Relaxed structures: LiCuAl2Se4

One point defect at a time was put into LiCuAl2Se4: Li vacancy; Al-on-Cu antisite. The perfect cell has 64 atoms. Its lattice was held, and the atoms relaxed.

A neutral Li vacancy in LiCuAl2Se4 (I-4), 64-atom cell, spin-polarized, relaxed in r2SCAN:
{"group": "I-4", "cell": {"a": 11.389, "c": 21.964}, "sites": [["Al", "2c", 0, 0.5, 0.25], ["Al", "2d", 0, 0.5, 0.75], ["Al", "4e", 0, 0, 0.2497], ["Al", "8g", 0.0003, 0.2499, 0.3756], ["Al", "8g", 0.0021, 0.7526, 0.8767], ["Al", "8g", 0.2467, 0.2472, 0.0012], ["Cu", "8g", 0.0001, 0.2506, 0.6251], ["Cu", "8g", 0.004, 0.2463, 0.1233], ["Li", "2b", 0, 0, 0.5], ["Li", "4f", 0, 0.5, 0.5001], ["Li", "8g", 0.2495, 0.2501, 0.75], ["Se", "8g", 0.1189, 0.6231, 0.814], ["Se", "8g", 0.1193, 0.1223, 0.3139], ["Se", "8g", 0.1193, 0.1221, 0.814], ["Se", "8g", 0.1198, 0.622, 0.3142], ["Se", "8g", 0.1212, 0.8752, 0.9396], ["Se", "8g", 0.1278, 0.3688, 0.9363], ["Se", "8g", 0.1288, 0.8688, 0.4364], ["Se", "8g", 0.1288, 0.3697, 0.4362]]}

A neutral Li vacancy in LiCuAl2Se4 (I-4), 64-atom cell, spin-polarized, relaxed in PBEsol:
{"group": "I-4", "cell": {"a": 11.311, "c": 21.926}, "sites": [["Al", "2c", 0, 0.5, 0.25], ["Al", "2d", 0, 0.5, 0.75], ["Al", "4e", 0, 0, 0.2497], ["Al", "8g", 0.0002, 0.2504, 0.3757], ["Al", "8g", 0.0024, 0.7534, 0.877], ["Al", "8g", 0.2458, 0.2464, 0.0013], ["Cu", "8g", 0.0002, 0.2507, 0.625], ["Cu", "8g", 0.0045, 0.2456, 0.1229], ["Li", "2b", 0, 0, 0.5], ["Li", "4f", 0, 0.5, 0.5001], ["Li", "8g", 0.2497, 0.2499, 0.7501], ["Se", "8g", 0.119, 0.8796, 0.9408], ["Se", "8g", 0.1211, 0.623, 0.8142], ["Se", "8g", 0.1213, 0.3775, 0.1855], ["Se", "8g", 0.1214, 0.8782, 0.1857], ["Se", "8g", 0.1215, 0.1218, 0.3142], ["Se", "8g", 0.1277, 0.6296, 0.0639], ["Se", "8g", 0.1281, 0.3709, 0.936], ["Se", "8g", 0.1296, 0.1297, 0.5636]]}

A neutral Al-on-Cu antisite in LiCuAl2Se4 (I-4), 64-atom cell, relaxed in r2SCAN:
{"group": "I-4", "cell": {"a": 11.389, "c": 21.964}, "sites": [["Al", "2a", 0, 0, 0], ["Al", "2c", 0, 0.5, 0.25], ["Al", "2d", 0, 0.5, 0.75], ["Al", "4e", 0, 0, 0.249], ["Al", "8g", 0.0007, 0.7512, 0.6259], ["Al", "8g", 0.0025, 0.257, 0.1265], ["Al", "8g", 0.2427, 0.2427, 0.5007], ["Cu", "2b", 0, 0, 0.5], ["Cu", "4f", 0, 0.5, 0.5007], ["Cu", "8g", 0.2481, 0.7512, 0.2497], ["Li", "8g", 0.0021, 0.2491, 0.3751], ["Li", "8g", 0.0034, 0.2552, 0.8724], ["Se", "8g", 0.1171, 0.8707, 0.1873], ["Se", "8g", 0.1172, 0.1254, 0.5626], ["Se", "8g", 0.118, 0.371, 0.6895], ["Se", "8g", 0.12, 0.8723, 0.6901], ["Se", "8g", 0.1219, 0.6326, 0.5612], ["Se", "8g", 0.1222, 0.6302, 0.0605], ["Se", "8g", 0.1224, 0.3771, 0.1896], ["Se", "8g", 0.1427, 0.1478, 0.0704]]}

A neutral Al-on-Cu antisite in LiCuAl2Se4 (I-4), 64-atom cell, relaxed in PBEsol:
{"group": "I-4", "cell": {"a": 11.311, "c": 21.926}, "sites": [["Al", "2a", 0, 0, 0], ["Al", "2c", 0, 0.5, 0.25], ["Al", "2d", 0, 0.5, 0.75], ["Al", "4e", 0, 0, 0.2505], ["Al", "8g", 0.0004, 0.7507, 0.6256], ["Al", "8g", 0.0048, 0.7471, 0.1269], ["Al", "8g", 0.2436, 0.2439, 0.4988], ["Cu", "2b", 0, 0, 0.5], ["Cu", "4f", 0, 0.5, 0.5007], ["Cu", "8g", 0.2495, 0.7497, 0.7504], ["Li", "8g", 0.0003, 0.2504, 0.3745], ["Li", "8g", 0.0019, 0.2523, 0.8746], ["Se", "8g", 0.1197, 0.1248, 0.5623], ["Se", "8g", 0.1212, 0.6288, 0.5613], ["Se", "8g", 0.1219, 0.6265, 0.0608], ["Se", "8g", 0.1221, 0.372, 0.6886], ["Se", "8g", 0.1221, 0.3716, 0.1888], ["Se", "8g", 0.1229, 0.8718, 0.6891], ["Se", "8g", 0.1233, 0.8728, 0.1891], ["Se", "8g", 0.1256, 0.1339, 0.0622]]}
